Relaxed structures from a DFT study of an O vacancy near the interface of amorphous HfO2 on amorphous In3GaZn2O8

They can include metastable forms and reference structures, such as a clean host or a free molecule. Learned potentials proposed many of the starting structures, and made any amorphous part.

A periodic cell (Ga10Hf40In30O159Zn20, charge +2), relaxed in r2SCAN:
259
Lattice="11 0 0 0 11 0 0 0 26.6804" pbc="T T T"
O 4.336 5.742 0.337
In 1.718 9.266 0.286
O 5.069 0.012 0.54
O 3.466 8.262 0.747
Ga 0.823 4.089 0.761
O 10.507 5.407 0.923
In 9.617 1.834 0.958
Zn 5.048 1.888 1.078
O 0.397 7.793 1.148
O 6.981 5.304 1.431
Zn 6.902 7.405 1.435
O 7.419 9.643 1.484
O 8.85 7.342 1.614
In 9.619 9.392 1.807
O 0.56 2.624 1.926
O 0.705 10.209 1.942
In 1.858 0.96 2.029
O 1.929 5.036 2.027
In 4.851 9.501 1.979
In 3.651 6.496 2.124
Zn 7.211 0.416 2.242
In 8.865 5.257 2.322
O 3.55 2.173 2.406
Ga 0.725 6.456 2.418
O 9.228 0.405 2.487
O 6.381 2.258 2.532
Zn 5.911 4.112 2.459
O 9.113 3.196 2.761
O 5.38 7.601 2.78
O 3.134 10.417 2.971
Zn 3.004 3.789 3.323
O 2.114 7.321 3.322
O 4.582 5.005 3.487
O 5.806 10.695 3.548
O 10.512 5.87 3.678
In 1.563 9.236 3.741
Zn 4.298 0.894 3.779
Zn 7.74 2.392 3.95
O 10.281 9.078 3.913
In 10.962 3.428 3.961
O 0.692 1.299 4.234
O 7.888 5.608 4.232
In 9.973 0.126 4.51
In 5.779 6.549 4.657
In 9.244 7.358 4.657
O 1.846 3.83 4.87
O 7.285 8.057 4.928
O 8.03 0.666 4.95
In 6.666 9.925 5.315
O 3.537 1.405 5.429
O 7.043 3.055 5.66
O 9.776 3.637 5.652
O 3.87 6.854 5.739
Ga 8.07 4.619 5.832
O 1.888 9.179 5.81
In 1.563 1.39 6.169
In 2.627 5.215 6.23
O 6.296 5.439 6.345
O 4.759 9.709 6.335
O 10.737 0.083 6.51
O 9.9 7.941 6.544
Ga 3.419 8.426 6.545
Ga 4.258 0.432 6.812
Zn 5.476 3.539 6.821
In 7.639 1.415 6.941
Zn 0.312 9.193 6.932
O 7.508 10.338 7.204
O 5.579 1.526 7.423
O 8.77 5.318 7.447
O 0.981 5.534 7.418
O 3.803 4.131 7.511
In 10.531 3.985 7.663
O 2.731 0.417 7.822
O 0.847 2.317 7.935
Ga 9.104 7.075 7.905
O 9.065 2.298 8.112
Zn 6.481 5.975 8.141
O 3.011 8.099 8.373
In 10.347 0.565 8.54
O 6.367 3.981 8.782
O 7.529 7.565 8.76
O 0.546 9.723 8.851
Zn 1.321 6.592 8.968
In 7.077 9.701 9.095
O 10.332 6.998 9.279
Zn 5.407 1.243 9.409
Zn 2.123 2.031 9.364
In 2.649 9.98 9.368
In 4.383 4.359 9.549
O 4.903 10.308 9.62
O 7.267 1.055 9.738
In 8.033 3.306 9.765
O 10.069 4.227 9.822
O 5.377 6.316 9.752
O 9.12 9.989 9.764
O 3.995 2.37 9.929
O 2.695 5.574 10.119
Ga 10.533 8.739 10.241
In 3.738 7.376 10.331
O 10.445 1.193 10.492
O 1.309 7.807 10.632
O 2.302 0.456 10.764
Ga 9.786 5.885 10.791
In 7.017 7.069 11.033
O 6.703 9.123 11.146
O 1.656 2.964 11.193
O 8.005 5.243 11.167
In 8.56 0.525 11.272
O 9.205 7.629 11.419
In 10.618 3.015 11.616
O 3.504 9.012 11.554
Ga 5.13 10.037 11.567
Zn 0.72 0.329 11.803
O 8.501 2.658 11.752
In 3.515 1.884 11.98
In 2.069 4.826 12.009
O 4.042 4.038 12.071
O 10.924 9.569 12.062
O 10.917 5.299 12.187
O 5.378 0.834 12.269
O 5.394 6.757 12.486
In 1.606 8.352 12.606
Zn 8.116 4.203 12.902
O 10.77 1.429 13.101
Ga 5.057 5.088 13.142
In 9.219 8.802 13.146
O 8.216 10.785 13.184
O 2.127 6.428 13.45
O 5.287 9.703 13.538
O 2.632 0.877 13.669
O 6.437 4.064 13.741
O 1.168 3.74 13.943
Zn 5.89 7.899 14.009
O 7.79 7.72 14.097
Hf 6.2 0.381 14.218
O 9.356 4.488 14.34
Zn 3.538 10.293 14.349
Hf 0.154 5.491 14.355
O 10.857 7.822 14.365
Zn 9.47 0.656 14.632
O 2.362 8.799 14.559
Hf 1.036 1.846 14.675
O 4.332 5.235 14.882
O 5.238 1.958 15.111
O 0.267 10.772 15.189
Hf 3.077 6.813 15.31
O 7.697 0.235 15.599
Zn 8.369 6.796 15.628
O 4.816 7.851 15.649
O 10.265 2.216 15.651
Hf 5.849 3.935 15.703
O 1.597 5.497 15.932
Hf 0.64 8.99 15.862
O 4.92 10.625 15.9
O 10.068 5.907 16.149
O 2.337 2.016 16.298
O 7.495 2.813 16.35
O 7.001 5.47 16.29
Hf 9.267 3.842 16.39
Hf 4.252 1.381 16.858
O 2.02 7.751 16.894
O 7.511 7.95 17.077
O 4.537 3.439 17.192
Hf 5.645 8.943 17.167
O 10.46 8.16 17.327
Hf 7.81 1.036 17.439
O 0.081 4.086 17.547
Hf 0.559 6.301 17.637
O 9.425 10.721 17.716
Hf 1.979 3.354 17.855
O 5.886 1.328 18.21
O 9.276 2.164 18.241
O 8.637 4.721 18.151
Hf 7.107 6.036 18.285
O 5.142 7.474 18.38
Hf 8.881 8.879 18.424
O 7.078 10.092 18.427
O 4.361 9.982 18.505
O 1.318 10.829 18.621
O 3.359 2.023 18.727
O 2.125 5.177 18.73
Hf 10.561 0.576 19.216
O 0.89 2.297 19.168
O 5.891 4.85 19.16
Hf 5.198 3.055 19.459
Hf 10.052 3.712 19.464
O 10.667 5.915 19.492
O 8.268 7.213 19.52
Hf 3.626 8.255 19.572
O 1.553 7.794 19.76
O 10.002 9.488 20.007
Hf 5.841 10.738 20.04
Hf 2.46 0.721 20.094
O 6.82 2.474 20.438
O 4.518 1.079 20.73
O 9.817 2.004 20.704
O 8.646 4.556 20.682
Hf 1.52 5.829 20.662
O 3.641 6.574 20.684
O 5.048 9.064 20.929
O 2.713 9.791 20.861
O 0.597 0.247 21.073
O 0.419 4.083 21.098
O 4.334 3.738 21.162
Hf 9.281 6.373 21.163
Hf 0.688 9.132 21.217
O 7.321 10.638 21.317
O 2.282 2.003 21.74
O 0.102 7.027 21.865
Hf 7.486 3.492 21.98
Hf 0.291 2.188 22.106
O 8.033 7.646 22.109
Hf 4.398 5.532 22.279
O 6.417 5.225 22.384
O 2.248 5.663 22.55
Hf 4.122 2.182 22.67
Hf 3.863 9.187 22.688
Hf 8.198 9.563 22.671
O 10.207 9.423 22.811
O 1.938 8.591 22.873
O 8.865 5.389 23.074
O 4.186 0.082 23.151
O 6.191 2.371 23.229
O 8.893 2.638 23.27
O 4.792 7.411 23.295
O 4.019 4.069 23.641
O 0.594 0.694 23.756
O 0.432 3.273 23.848
Hf 7.264 6.611 23.817
Hf 1.336 6.88 23.849
O 7.269 8.677 24.269
O 8.607 10.951 24.257
O 3.21 1.875 24.599
Hf 9.72 4.22 24.552
Hf 7.509 1.727 24.686
Hf 10.499 10.266 24.711
O 6.123 0.212 24.939
O 10.917 5.924 24.92
O 3.734 9.232 24.89
O 5.745 5.809 24.993
O 2.795 6.317 25.063
Hf 4.12 0.16 25.302
Hf 1.162 1.907 25.296
O 0.571 8.514 25.268
O 8.035 3.527 25.493
O 8.397 6.283 25.502
Hf 3.846 4.31 25.614
Hf 4.477 7.39 25.614
Hf 7.273 9.903 26.088
O 10.837 0.569 26.232
O 10.582 3.134 26.214
O 9.276 9.16 26.23
O 5.297 3.146 26.345
O 2.157 3.526 26.309
Zn 6.748 4.703 26.302
Hf 10.027 7.13 26.367
O 2.379 0.326 26.542
O 6.037 8.295 26.565
O 7.912 0.974 26.659

A periodic cell (Ga10Hf40In30O159Zn20), relaxed in r2SCAN:
259
Lattice="11 0 0 0 11 0 0 0 26.6804" pbc="T T T"
O 4.362 5.704 0.334
In 1.728 9.239 0.283
O 5.067 10.977 0.515
Ga 0.851 4.066 0.743
O 3.481 8.237 0.725
In 9.627 1.824 0.949
O 10.519 5.376 0.906
Zn 5.059 1.85 1.078
O 0.403 7.772 1.128
O 7.003 5.287 1.428
Zn 6.912 7.381 1.433
O 7.426 9.627 1.476
O 8.862 7.324 1.583
In 9.633 9.37 1.796
O 0.585 2.606 1.913
O 0.723 10.187 1.93
O 1.946 5.028 1.993
In 4.855 9.492 1.973
In 1.864 0.942 2.064
In 3.665 6.478 2.108
Zn 7.236 0.395 2.268
In 8.887 5.252 2.329
O 3.573 2.145 2.424
Ga 0.74 6.441 2.404
O 9.255 0.387 2.462
O 6.432 2.257 2.476
Zn 5.93 4.102 2.465
O 9.148 3.189 2.739
O 5.385 7.594 2.758
O 3.14 10.391 2.972
Zn 3.035 3.778 3.325
O 2.128 7.315 3.293
O 4.6 5.004 3.472
O 5.801 10.699 3.529
O 10.52 5.893 3.663
Zn 4.273 0.854 3.837
In 1.563 9.216 3.754
Zn 7.759 2.421 3.929
O 10.282 9.076 3.891
In 10.994 3.408 3.969
O 0.733 1.283 4.227
O 7.894 5.631 4.212
In 9.982 0.129 4.503
In 5.762 6.581 4.663
In 9.241 7.368 4.666
O 1.863 3.898 4.831
O 8.038 0.696 4.899
O 7.279 8.088 4.875
In 6.653 9.948 5.311
O 3.547 1.365 5.486
O 7.043 3.095 5.615
O 9.79 3.662 5.625
O 3.853 6.902 5.717
Ga 8.079 4.645 5.818
O 1.872 9.2 5.807
In 1.578 1.308 6.214
In 2.598 5.27 6.238
O 6.3 5.469 6.328
O 4.758 9.713 6.347
O 10.727 0.102 6.49
O 9.887 7.988 6.53
Ga 3.396 8.449 6.599
Zn 5.479 3.585 6.843
Ga 4.289 0.425 6.92
In 7.65 1.469 6.908
Zn 0.311 9.214 6.963
O 7.504 10.4 7.15
O 5.595 1.603 7.399
O 8.796 5.366 7.394
O 3.798 4.206 7.501
O 0.986 5.589 7.455
In 10.545 4.028 7.666
O 2.727 0.37 7.858
O 0.869 2.349 7.916
Ga 9.107 7.11 7.904
O 9.076 2.364 8.059
Zn 6.44 6.012 8.134
O 2.934 8.096 8.384
In 10.315 0.619 8.529
O 7.498 7.598 8.694
O 6.343 4.043 8.776
O 0.511 9.783 8.84
Zn 1.356 6.737 9
In 7.046 9.722 9.038
O 10.345 7.057 9.261
Zn 5.474 1.424 9.424
Zn 2.079 2.078 9.416
In 4.318 4.459 9.545
In 2.599 9.957 9.454
O 5.069 10.492 9.47
O 9.054 10.076 9.61
O 5.315 6.386 9.721
O 7.329 1.254 9.774
In 8.019 3.354 9.79
O 10.027 4.291 9.792
O 3.985 2.47 9.927
O 2.629 5.653 10.213
Ga 10.457 8.817 10.224
O 10.466 1.278 10.466
In 3.717 7.352 10.618
O 1.225 7.982 10.743
O 2.275 0.559 10.758
Ga 9.757 5.938 10.792
In 6.952 7.09 10.996
O 7.946 5.265 11.148
O 6.699 9.162 11.146
O 1.659 3.09 11.214
O 3.608 9.229 11.25
In 8.622 0.551 11.267
O 9.075 7.649 11.315
Ga 5.178 10.195 11.449
In 10.624 3.09 11.595
Zn 0.723 0.323 11.836
O 8.538 2.723 11.814
O 10.493 9.805 11.912
In 3.505 1.996 11.984
O 5.383 0.936 12.231
O 3.99 4.133 12.164
In 2.017 4.934 12.164
O 10.857 5.312 12.191
O 5.199 6.839 12.42
In 1.311 8.553 12.803
Zn 8.082 4.266 12.91
O 10.774 1.498 13.1
In 9.019 8.819 13.069
O 8.048 10.851 13.141
Ga 4.949 5.211 13.256
O 5.025 9.822 13.508
O 2.134 6.593 13.6
O 2.625 1.102 13.689
O 6.394 4.225 13.781
Zn 2.958 10.155 13.846
Zn 5.713 8.059 13.899
O 1.136 3.914 14.022
O 7.585 7.744 14.029
O 10.612 7.697 13.977
Hf 6.141 0.371 14.188
O 9.217 4.776 14.394
Hf 0.078 5.767 14.402
Zn 9.463 0.735 14.557
Hf 1.012 2.013 14.651
O 4.318 5.354 15.025
O 5.235 2.012 15.076
O 0.225 10.978 15.257
O 7.781 0.282 15.539
Zn 8.325 6.767 15.469
O 10.183 2.382 15.608
Hf 3.074 7.027 15.558
O 2.29 9.023 15.609
Hf 5.824 3.978 15.721
O 4.923 7.908 15.681
O 1.499 5.788 15.992
O 5.23 10.675 16.009
O 2.323 1.965 16.316
O 7.052 5.456 16.345
O 10.038 6.016 16.289
O 7.481 2.846 16.404
Hf 9.231 3.981 16.365
Hf 0.798 9.805 16.684
Hf 4.308 1.346 16.789
O 7.649 7.961 17.029
Hf 5.782 8.958 17.145
O 4.546 3.4 17.23
Hf 7.826 1.027 17.366
O 10.762 8.211 17.46
O 0.09 4.032 17.571
O 2.671 7.346 17.596
O 9.651 10.627 17.607
Hf 0.67 6.332 17.764
Hf 1.955 3.224 17.905
O 5.922 1.311 18.198
O 8.634 4.623 18.229
Hf 7.114 6.038 18.304
O 9.258 2 18.374
O 5.402 7.449 18.442
Hf 8.978 8.815 18.361
O 7.236 10.114 18.433
O 1.335 10.705 18.412
O 4.438 9.879 18.509
O 3.38 1.898 18.708
O 2.129 4.974 18.869
O 0.892 2.116 19.186
O 5.932 4.807 19.183
Hf 10.491 0.519 19.307
Hf 3.588 8.057 19.333
Hf 5.22 3.008 19.42
Hf 10.039 3.641 19.466
O 8.375 7.181 19.494
O 10.667 5.784 19.562
O 1.432 7.643 19.804
O 10.002 9.49 20.017
Hf 5.898 10.658 20.029
Hf 2.541 0.611 20.079
O 6.817 2.439 20.455
O 4.544 0.989 20.72
O 8.688 4.469 20.741
Hf 1.515 5.705 20.711
O 3.632 6.528 20.664
O 2.737 9.63 20.716
O 9.836 1.886 20.779
O 0.692 0.125 21.013
O 5.153 9.044 20.956
O 4.332 3.666 21.145
O 0.441 3.954 21.126
Hf 9.291 6.305 21.177
Hf 0.711 9.014 21.222
O 7.392 10.65 21.314
O 2.329 1.889 21.695
O 0.084 6.933 21.943
Hf 7.474 3.438 21.993
Hf 0.353 2.102 22.108
O 8.031 7.599 22.091
Hf 4.408 5.469 22.238
O 6.423 5.178 22.37
O 2.274 5.603 22.582
Hf 3.922 9.102 22.585
Hf 8.207 9.521 22.65
Hf 4.157 2.114 22.655
O 1.97 8.529 22.833
O 10.217 9.374 22.805
O 4.192 0 23.113
O 8.855 5.349 23.101
O 6.19 2.316 23.244
O 8.879 2.597 23.296
O 4.816 7.335 23.279
O 4.044 4.013 23.627
O 0.628 0.63 23.744
O 0.446 3.203 23.837
Hf 7.257 6.579 23.807
Hf 1.352 6.845 23.86
O 8.615 10.91 24.245
O 7.268 8.643 24.251
Hf 9.736 4.164 24.543
O 3.22 1.804 24.558
Hf 7.519 1.687 24.7
Hf 10.503 10.222 24.7
O 6.131 0.165 24.925
O 10.928 5.875 24.916
O 3.754 9.164 24.854
O 5.756 5.754 24.991
O 2.808 6.274 25.077
O 0.587 8.476 25.249
Hf 4.125 0.086 25.266
Hf 1.189 1.851 25.299
O 8.065 3.487 25.522
O 8.39 6.274 25.501
Hf 3.879 4.278 25.599
Hf 4.492 7.353 25.601
Hf 7.282 9.867 26.079
O 10.841 0.534 26.214
O 10.615 3.098 26.204
O 9.288 9.129 26.214
O 5.316 3.099 26.326
O 2.187 3.48 26.289
Zn 6.771 4.671 26.309
Hf 10.029 7.091 26.357
O 2.389 0.286 26.515
O 7.932 0.932 26.644
O 6.055 8.256 26.551

A periodic cell (Ga10Hf40In30O159Zn20, charge +1, net moment 1 μB), relaxed in r2SCAN:
259
Lattice="11 0 0 0 11 0 0 0 26.6804" pbc="T T T"
O 4.323 5.714 0.322
In 1.716 9.253 0.289
O 5.07 10.964 0.494
Ga 0.824 4.071 0.738
O 3.473 8.245 0.718
O 10.486 5.373 0.882
In 9.609 1.819 0.956
Zn 5.062 1.842 1.068
O 0.401 7.76 1.113
O 6.976 5.279 1.428
Zn 6.896 7.381 1.431
O 7.411 9.642 1.478
O 8.846 7.326 1.562
In 9.622 9.367 1.808
O 0.548 2.603 1.891
O 0.707 10.183 1.927
O 1.923 5.021 1.999
In 4.843 9.494 1.984
In 1.834 0.947 2.088
In 3.657 6.472 2.116
In 8.867 5.253 2.323
Zn 7.231 0.368 2.356
O 3.554 2.148 2.398
Ga 0.732 6.446 2.407
O 9.24 0.383 2.478
O 6.392 2.225 2.518
Zn 5.923 4.083 2.483
O 9.114 3.186 2.746
O 5.379 7.588 2.759
O 3.129 10.397 2.972
Zn 3.012 3.77 3.325
O 2.122 7.314 3.298
O 4.583 4.994 3.48
O 5.788 10.663 3.572
O 10.511 5.869 3.658
Zn 4.292 0.879 3.799
In 1.568 9.216 3.782
O 10.285 9.057 3.904
Zn 7.749 2.41 3.955
In 10.96 3.42 3.968
O 0.707 1.287 4.222
O 7.886 5.608 4.225
In 9.979 0.107 4.526
In 5.769 6.558 4.666
In 9.248 7.353 4.692
O 8.027 0.664 4.934
O 1.847 3.837 4.858
O 7.281 8.061 4.916
O 3.538 1.383 5.449
In 6.657 9.915 5.363
O 7.038 3.071 5.654
O 9.775 3.646 5.657
Ga 8.072 4.635 5.842
O 3.871 6.87 5.757
O 1.896 9.161 5.849
In 1.564 1.387 6.192
In 2.612 5.229 6.23
O 6.302 5.454 6.353
O 4.762 9.703 6.403
O 10.748 0.097 6.524
O 9.898 7.981 6.564
Ga 3.419 8.416 6.626
Zn 5.481 3.56 6.844
Ga 4.261 0.435 6.855
In 7.647 1.437 6.932
Zn 0.327 9.209 6.978
O 7.521 10.365 7.226
O 5.586 1.551 7.438
O 8.79 5.351 7.438
O 3.793 4.145 7.509
O 0.995 5.556 7.451
In 10.537 4.012 7.68
O 2.732 0.423 7.86
Ga 9.127 7.096 7.934
O 0.849 2.335 7.955
O 9.058 2.323 8.122
Zn 6.453 6.029 8.143
O 2.982 8.086 8.454
In 10.339 0.59 8.56
O 6.358 4.038 8.798
O 7.535 7.591 8.766
O 0.552 9.75 8.893
Zn 1.375 6.658 8.992
In 7.077 9.737 9.121
O 10.379 7.025 9.289
Zn 5.411 1.306 9.428
Zn 2.134 2.059 9.382
In 2.656 9.983 9.43
In 4.354 4.432 9.535
O 4.913 10.366 9.634
O 5.327 6.394 9.743
O 7.267 1.111 9.785
In 8.018 3.33 9.785
O 10.048 4.259 9.826
O 9.116 10.031 9.776
O 4.002 2.441 9.955
O 2.676 5.603 10.199
Ga 10.544 8.771 10.278
O 10.442 1.235 10.512
In 3.706 7.387 10.56
O 2.313 0.515 10.774
Ga 9.801 5.918 10.807
O 1.29 7.846 10.771
In 7.001 7.089 10.994
O 1.656 2.996 11.249
O 8.001 5.278 11.182
O 6.684 9.146 11.174
In 8.573 0.553 11.304
O 9.177 7.663 11.37
In 10.612 3.054 11.612
O 3.465 9.126 11.631
Ga 5.117 10.092 11.563
Zn 0.735 0.371 11.806
O 8.503 2.697 11.798
In 3.518 1.932 11.999
In 2.052 4.857 12.101
O 10.855 9.668 12.083
O 4.014 4.057 12.17
O 10.897 5.259 12.215
O 5.389 0.882 12.287
O 5.301 6.803 12.441
In 1.429 8.374 12.805
Zn 8.118 4.262 12.913
O 10.785 1.454 13.138
In 9.188 8.784 13.134
Ga 5.002 5.16 13.194
O 8.2 10.811 13.216
O 2.259 6.509 13.508
O 5.261 9.749 13.55
O 2.639 0.933 13.7
O 6.435 4.186 13.766
Zn 5.865 7.944 13.94
O 1.194 3.836 14.047
O 10.766 7.598 14.004
O 7.737 7.71 14.067
Hf 6.221 0.4 14.198
Zn 3.483 10.29 14.29
O 9.296 4.625 14.408
Hf 0.105 5.637 14.397
Zn 9.536 0.601 14.68
Hf 1.033 1.929 14.672
O 2.282 8.886 14.853
O 4.342 5.322 14.965
O 5.283 2.011 15.101
Hf 3.107 6.937 15.401
O 0.33 10.826 15.361
O 7.712 0.232 15.614
Zn 8.372 6.788 15.567
O 4.888 7.915 15.635
O 10.241 2.265 15.659
Hf 5.859 3.986 15.705
O 4.961 10.668 15.905
O 1.555 5.765 15.995
O 2.363 2.042 16.306
O 7.022 5.494 16.325
O 10.055 5.987 16.264
O 7.509 2.846 16.373
Hf 9.276 3.901 16.391
Hf 1.046 9.551 16.674
Hf 4.298 1.416 16.814
O 7.576 7.98 17.045
Hf 5.701 8.979 17.137
O 4.564 3.47 17.216
O 2.391 7.857 17.3
Hf 7.813 1.06 17.415
O 10.657 8.274 17.376
O 0.106 4.069 17.569
Hf 0.609 6.383 17.719
O 9.473 10.724 17.677
Hf 1.99 3.324 17.874
O 5.906 1.337 18.192
O 8.619 4.684 18.188
O 9.281 2.122 18.302
Hf 7.103 6.062 18.291
O 1.33 10.66 18.32
O 5.235 7.481 18.357
Hf 8.904 8.884 18.372
O 7.125 10.104 18.429
O 4.365 9.97 18.465
O 3.39 1.993 18.707
O 2.144 5.15 18.75
O 0.939 2.123 19.104
Hf 10.512 0.582 19.227
O 5.905 4.879 19.201
Hf 5.226 3.065 19.437
Hf 3.524 8.178 19.362
Hf 10.032 3.7 19.463
O 10.648 5.848 19.514
O 8.322 7.224 19.491
O 1.424 7.71 19.724
O 10.002 9.517 19.974
Hf 5.842 10.675 20.027
Hf 2.524 0.684 20.057
O 6.827 2.498 20.441
O 3.589 6.599 20.643
O 4.522 1.037 20.704
O 9.847 1.934 20.711
O 8.672 4.517 20.707
Hf 1.504 5.775 20.673
O 2.69 9.7 20.705
O 5.048 9.034 20.864
O 0.665 0.174 20.956
O 0.476 3.986 21.043
O 4.299 3.709 21.124
Hf 9.263 6.354 21.171
Hf 0.675 9.073 21.202
O 7.32 10.636 21.312
O 2.307 1.919 21.683
O 0.078 6.975 21.881
Hf 7.474 3.495 22.004
Hf 0.328 2.132 22.101
O 8.012 7.63 22.089
Hf 4.38 5.515 22.225
O 6.395 5.212 22.363
O 2.246 5.641 22.545
Hf 3.888 9.122 22.596
Hf 4.145 2.15 22.654
Hf 8.188 9.55 22.66
O 1.948 8.561 22.808
O 10.205 9.404 22.774
O 4.179 0.024 23.09
O 8.831 5.361 23.065
O 6.18 2.346 23.21
O 4.811 7.367 23.244
O 8.888 2.618 23.26
O 4.026 4.051 23.606
O 0.601 0.663 23.715
O 0.439 3.242 23.806
Hf 7.234 6.603 23.812
Hf 1.338 6.873 23.855
O 7.254 8.668 24.248
O 8.614 10.937 24.22
O 3.214 1.834 24.542
Hf 9.723 4.191 24.539
Hf 7.513 1.7 24.679
Hf 10.493 10.238 24.699
O 3.75 9.18 24.83
O 6.121 0.191 24.904
O 10.911 5.9 24.889
O 5.735 5.78 24.988
O 2.798 6.298 25.041
O 0.578 8.495 25.234
Hf 4.112 0.105 25.257
Hf 1.173 1.868 25.287
O 8.024 3.518 25.464
O 8.385 6.276 25.475
Hf 3.858 4.288 25.59
Hf 4.476 7.372 25.617
Hf 7.26 9.896 26.093
O 10.836 0.54 26.198
O 10.582 3.096 26.174
O 9.269 9.145 26.201
O 5.29 3.108 26.32
O 2.153 3.507 26.265
Zn 6.741 4.674 26.308
Hf 10.012 7.107 26.352
O 2.378 0.298 26.484
O 6.054 8.259 26.54
O 7.929 0.957 26.612
